Relaxed structures: Fm-3m CaSe(100) on P42/mnm SnO2(110)

5 cells of CaSe(100) on 4 of SnO2(110), with [031] along [1-12]; the film is strained by +1.5% and −3.2% in the plane and +0.5% along its normal. The learned potential PET-MAD placed the film on the substrate, for up to three pairs of terminations. DFT then relaxed up to 6 Å on each side of the interface, with the rest of the substrate held and the rest of the film rigid, and the same atoms of each slab alone.

The interface (35 Ca, 96 O, 35 Se and 48 Sn atoms), relaxed in r2SCAN+rVV10:
214
Lattice="6.4097 6.7203 0 -6.4097 6.7203 0 0 0 53.76" pbc="T T F"
O -0.001 0 7.051
O -3.206 6.721 7.051
O -0.001 6.721 7.051
O 3.204 6.721 7.051
O -1.602 2.111 8.224
O 1.602 2.111 8.224
O -1.603 4.6 8.222
O 1.602 4.6 8.222
Sn -4.808 6.716 8.216
Sn -1.603 6.716 8.216
Sn 1.602 6.716 8.216
Sn 4.807 6.716 8.216
O -1.602 8.831 8.224
O 1.602 8.831 8.224
O -1.603 11.32 8.222
O 1.602 11.32 8.222
Sn -0.001 3.356 8.487
Sn -3.206 10.076 8.487
Sn -0.001 10.076 8.487
Sn 3.204 10.076 8.487
O -3.203 6.716 9.664
O 0.001 6.716 9.664
O 3.206 6.716 9.664
O 0.001 13.437 9.664
O -0.001 3.359 10.48
O 3.204 3.359 10.48
O 0 10.08 10.48
O 3.204 10.08 10.48
Sn -3.205 6.718 11.71
Sn 0 6.718 11.71
Sn 3.205 6.718 11.71
Sn 0 13.438 11.71
Sn -1.603 3.358 11.8
Sn 1.602 3.358 11.8
O -4.807 5.403 11.758
O -1.602 5.403 11.758
O 1.602 5.403 11.758
O 4.807 5.403 11.758
O -4.807 8.033 11.757
O -1.602 8.033 11.757
O 1.602 8.033 11.757
O 4.807 8.033 11.757
Sn -1.603 10.078 11.8
Sn 1.602 10.078 11.8
O -3.205 3.36 13.056
O 0 3.36 13.056
O 3.205 3.36 13.056
O 0 10.08 13.056
O 0 0 13.804
O -3.205 6.72 13.804
O 0 6.72 13.804
O 3.205 6.72 13.804
O -1.602 2.054 15.11
O 1.602 2.054 15.11
Sn -3.205 3.36 15.11
Sn 0 3.36 15.11
Sn 3.205 3.36 15.11
O -1.602 4.666 15.11
O 1.602 4.666 15.11
Sn -4.807 6.72 15.11
Sn -1.602 6.72 15.11
Sn 1.602 6.72 15.11
Sn 4.807 6.72 15.11
O -1.602 8.774 15.11
O 1.602 8.774 15.11
Sn 0 10.08 15.11
O -1.602 11.386 15.11
O 1.602 11.386 15.11
O 0 0 16.416
O -3.205 6.72 16.416
O 0 6.72 16.416
O 3.205 6.72 16.416
O -3.205 3.36 17.164
O 0 3.36 17.164
O 3.205 3.36 17.164
O 0 10.08 17.164
Sn 0 0 18.471
Sn -1.602 3.36 18.471
Sn 1.602 3.36 18.471
O -4.807 5.414 18.471
O -1.602 5.414 18.471
O 1.602 5.414 18.471
O 4.807 5.414 18.471
Sn -3.205 6.72 18.471
Sn 0 6.72 18.471
Sn 3.205 6.72 18.471
O -4.807 8.026 18.471
O -1.602 8.026 18.471
O 1.602 8.026 18.471
O 4.807 8.026 18.471
Sn -1.602 10.08 18.471
Sn 1.602 10.08 18.471
O -3.205 3.36 19.777
O 0 3.36 19.777
O 3.205 3.36 19.777
O 0 10.08 19.777
O 0 0 20.525
O -3.205 6.72 20.525
O 0 6.72 20.525
O 3.205 6.72 20.525
Sn 4.807 6.721 21.741
O -1.608 2.053 21.806
O 1.6 2.053 21.828
Sn -0.011 3.366 21.803
O -1.614 4.675 21.831
O 1.604 4.668 21.827
Sn -4.776 6.721 21.825
Sn 1.571 6.72 21.825
O -1.591 8.766 21.831
O 1.599 8.769 21.826
Sn -3.194 10.076 21.803
O -1.597 11.389 21.806
O 1.606 11.393 21.826
Sn -1.602 6.721 21.907
Sn 0.007 10.082 21.867
Sn 3.197 10.079 21.867
O 3.231 6.757 23.064
O -0.026 13.406 23.064
O -3.224 6.709 23.217
O 0.02 6.733 23.217
O -0.046 3.348 23.82
O -3.159 10.095 23.819
O 3.175 10.045 23.928
O 0.029 10.118 23.928
Sn 3.22 6.726 25.032
Sn 6.395 6.718 25.032
Sn 1.602 3.362 25.055
O 1.676 5.44 25.097
O -4.882 8.005 25.096
Sn -1.58 3.374 25.232
Sn -1.625 10.07 25.231
O -1.634 5.442 25.286
O 4.8 5.454 25.302
O -1.572 8.002 25.284
O 4.815 7.989 25.302
O -4.89 5.449 25.417
Sn 0.022 6.673 25.364
Sn -3.228 6.771 25.364
O 1.685 7.994 25.416
Sn 1.602 10.082 25.388
O 3.105 3.281 26.407
O 0.1 3.443 26.407
O -3.114 3.441 26.543
O -0.091 10.003 26.542
Se 0.282 6.328 28.037
Se -3.488 7.119 28.036
Ca 1.602 3.364 28.246
Ca -2.256 4.423 28.468
Ca -0.95 9.025 28.468
Se -0.874 1.847 28.905
Se 4.078 4.882 28.904
Ca 2.887 7.522 28.962
Ca 0.317 12.648 28.963
Se 1.602 10.085 29.127
Se 1.602 3.365 31.677
Se -2.221 4.754 31.688
Se -0.985 8.696 31.688
Ca -0.951 2.04 31.77
Ca 4.154 4.69 31.769
Ca 0.307 6.041 31.833
Ca -3.513 7.41 31.834
Se 2.854 7.38 31.841
Se 0.35 12.791 31.842
Ca 1.602 10.085 31.877
Se -0.962 2.021 34.748
Ca 1.602 3.365 34.748
Ca -2.244 4.709 34.748
Se 4.166 4.709 34.748
Se 0.32 6.053 34.748
Se -3.526 7.397 34.748
Ca 2.884 7.397 34.748
Ca -0.962 8.741 34.748
Se 1.602 10.085 34.748
Ca 0.32 12.773 34.748
Ca -0.962 2.021 37.721
Se 1.602 3.365 37.721
Se -2.244 4.709 37.721
Ca 4.166 4.709 37.721
Ca 0.32 6.053 37.721
Ca -3.526 7.397 37.721
Se 2.884 7.397 37.721
Se -0.962 8.741 37.721
Ca 1.602 10.085 37.721
Se 0.32 12.773 37.721
Se -0.962 2.021 40.695
Ca 1.602 3.365 40.695
Ca -2.244 4.709 40.695
Se 4.166 4.709 40.695
Se 0.32 6.053 40.695
Se -3.526 7.397 40.695
Ca 2.884 7.397 40.695
Ca -0.962 8.741 40.695
Se 1.602 10.085 40.695
Ca 0.32 12.773 40.695
Se 1.602 3.367 43.64
Se -2.243 4.711 43.64
Se 2.884 7.399 43.64
Se -0.962 8.743 43.64
Se 0.32 12.775 43.64
Ca -0.96 2.024 43.679
Ca 4.168 4.712 43.679
Ca 0.322 6.056 43.679
Ca -3.523 7.4 43.679
Ca 1.604 10.088 43.679
Ca 1.602 3.367 46.542
Ca -2.244 4.711 46.542
Ca 2.884 7.399 46.542
Ca -0.962 8.743 46.542
Ca 0.32 12.775 46.542
Se -0.961 2.022 46.66
Se 4.167 4.71 46.66
Se 0.321 6.054 46.66
Se -3.525 7.399 46.66
Se 1.603 10.087 46.66

The strained slab of Fm-3m CaSe(100) alone (35 Ca and 35 Se atoms), relaxed in r2SCAN+rVV10:
70
Lattice="6.4097 6.7203 0 -6.4097 6.7203 0 0 0 32" pbc="T T F"
Se -0.963 2.026 7.064
Se 4.163 4.713 7.064
Se 0.321 6.059 7.064
Se -3.53 7.401 7.064
Se 1.6 10.09 7.064
Ca 1.6 3.369 7.181
Ca -2.246 4.713 7.181
Ca 2.883 7.402 7.181
Ca -0.964 8.746 7.181
Ca 0.317 12.777 7.181
Ca -0.965 2.025 10.039
Ca 4.163 4.713 10.039
Ca 0.317 6.057 10.039
Ca -3.528 7.402 10.039
Ca 1.599 10.09 10.037
Se 1.599 3.37 10.081
Se -2.247 4.714 10.081
Se 2.881 7.402 10.081
Se -0.965 8.746 10.081
Se 0.317 12.778 10.081
Se -0.963 2.025 13.024
Ca 1.601 3.369 13.024
Ca -2.245 4.713 13.024
Se 4.165 4.713 13.024
Se 0.319 6.058 13.024
Se -3.527 7.402 13.024
Ca 2.883 7.402 13.024
Ca -0.963 8.746 13.024
Se 1.601 10.09 13.024
Ca 0.319 12.778 13.024
Ca -0.963 2.025 15.998
Se 1.601 3.369 15.998
Se -2.245 4.713 15.998
Ca 4.165 4.713 15.998
Ca 0.319 6.058 15.998
Ca -3.527 7.402 15.998
Se 2.883 7.402 15.998
Se -0.963 8.746 15.998
Ca 1.601 10.09 15.998
Se 0.319 12.778 15.998
Se -0.963 2.025 18.972
Ca 1.601 3.369 18.972
Ca -2.245 4.713 18.972
Se 4.165 4.713 18.972
Se 0.319 6.058 18.972
Se -3.527 7.402 18.972
Ca 2.883 7.402 18.972
Ca -0.963 8.746 18.972
Se 1.601 10.09 18.972
Ca 0.319 12.778 18.972
Se 1.601 3.371 21.916
Se -2.244 4.715 21.916
Se 2.883 7.403 21.916
Se -0.962 8.747 21.916
Se 0.319 12.78 21.916
Ca -0.961 2.028 21.956
Ca 4.167 4.716 21.956
Ca 0.321 6.06 21.956
Ca -3.524 7.404 21.956
Ca 1.603 10.093 21.956
Ca 1.601 3.371 24.819
Ca -2.244 4.715 24.819
Ca 2.883 7.403 24.819
Ca -0.962 8.747 24.819
Ca 0.319 12.78 24.819
Se -0.962 2.027 24.936
Se 4.166 4.715 24.936
Se 0.32 6.059 24.936
Se -3.526 7.403 24.936
Se 1.602 10.091 24.936
